Relaxed structures: C2/m NbAs2(20-1) on I-42d MgGeAs2(110)

2 cells of NbAs2(20-1) on 1 of MgGeAs2(110), with [112] along [1-11]; the film is strained by +2.3% and −2.6% in the plane and +0.5% along its normal. The learned potential PET-MAD placed the film on the substrate, for up to three pairs of terminations. DFT then relaxed up to 6 Å on each side of the interface, with the rest of the substrate held and the rest of the film rigid, and the same atoms of each slab alone.

The interface (46 As, 11 Ge, 11 Mg and 12 Nb atoms), relaxed in r2SCAN+rVV10:
80
Lattice="6.9503 0 0 -1.8666 6.695 0 0 0 50.4" pbc="T T F"
As 2.468 0.635 7.521
As 5.219 4.189 7.892
Mg 2.816 3.087 8.296
Ge -1.378 6.536 8.387
Mg 3.424 0.009 9.918
As 5.889 0.876 9.899
Ge -0.911 3.312 10.014
As 1.388 4.115 10.182
As 4.881 4.086 12.034
As 2.451 0.913 12.218
Ge 2.564 3.351 12.16
Mg 5.074 6.686 12.15
As 1.503 4.267 14.144
Ge 3.475 0 14.248
Mg -0.933 3.348 14.248
As 5.785 0.754 14.352
As 2.31 0.754 16.246
Ge 0 0 16.35
Mg 2.542 3.348 16.35
As 4.978 4.267 16.453
As 5.911 0.92 18.347
Mg 3.475 0 18.451
Ge -0.933 3.348 18.451
As 1.377 4.102 18.555
As 4.852 4.102 20.449
Mg 0 0 20.553
Ge 2.542 3.348 20.553
As 2.436 0.92 20.657
As 1.503 4.267 22.551
Ge 3.475 0 22.654
Mg -0.933 3.348 22.654
As 5.785 0.754 22.758
As 2.268 0.81 24.623
Ge 5.076 6.646 24.746
Mg 2.532 3.404 24.771
As 4.993 4.215 24.863
As 5.95 0.824 26.787
Ge -0.82 3.246 26.792
Mg 3.369 0.161 26.886
As 1.351 4.28 26.91
As 4.877 4.073 28.673
Mg -1.564 6.606 28.9
Ge 2.469 3.746 28.998
As 2.487 1.304 29.224
As 3.78 6.58 30.928
As 4.749 3.236 31.027
As 0.126 5.581 31.038
As 1.106 2.219 31.177
Nb 2.408 4.419 31.718
Nb 3.371 1.047 31.791
Nb 6.042 1.711 32.858
Nb 5.086 5.12 32.878
As 1.419 0.542 33.446
As 0.453 3.945 33.418
As 3.686 2.937 33.667
As 2.755 6.278 33.699
As 5.783 1.674 35.587
As 4.848 5.031 35.596
As 2.048 0.696 35.793
As 1.115 4.043 35.793
Nb 3.433 2.863 36.4
Nb 2.499 6.211 36.4
Nb 0.092 0.211 37.522
Nb -0.841 3.558 37.522
As 1.477 2.374 38.125
As 0.543 5.721 38.125
As 4.704 1.399 38.336
As 3.771 4.746 38.336
As 6.827 0.176 40.243
As 5.894 3.523 40.243
As 2.134 2.525 40.442
As 1.201 5.873 40.442
Nb 4.448 1.348 41.039
Nb 3.515 4.696 41.039
Nb 0.22 2.059 42.162
Nb -0.713 5.406 42.162
As 2.475 0.877 42.789
As 1.542 4.225 42.789
As 4.88 3.249 42.908
As 3.946 6.597 42.908

The strained slab of C2/m NbAs2(20-1) alone (24 As and 12 Nb atoms), relaxed in r2SCAN+rVV10:
36
Lattice="6.9503 0 0 -1.8666 6.695 0 0 0 25.6" pbc="T T F"
As 4.752 3.207 6.818
As 3.819 6.554 6.818
As 1.076 2.22 6.933
As 0.142 5.568 6.933
Nb 3.353 1.041 7.595
Nb 2.42 4.388 7.595
Nb 6.021 1.746 8.728
Nb 5.088 5.093 8.728
As 1.401 0.562 9.26
As 0.467 3.91 9.26
As 3.67 2.923 9.496
As 2.736 6.27 9.496
As 5.775 1.697 11.438
As 4.841 5.045 11.438
As 2.039 0.713 11.635
As 1.106 4.061 11.635
Nb 3.424 2.881 12.242
Nb 2.49 6.228 12.242
Nb 0.083 0.228 13.364
Nb -0.85 3.576 13.364
As 1.468 2.391 13.967
As 0.534 5.739 13.967
As 4.695 1.416 14.179
As 3.762 4.763 14.179
As 6.818 0.193 16.086
As 5.885 3.54 16.086
As 2.125 2.542 16.285
As 1.192 5.89 16.285
Nb 4.439 1.366 16.881
Nb 3.506 4.713 16.881
Nb 0.211 2.076 18.005
Nb -0.722 5.424 18.005
As 2.466 0.895 18.631
As 1.533 4.242 18.631
As 4.871 3.267 18.75
As 3.938 6.614 18.75
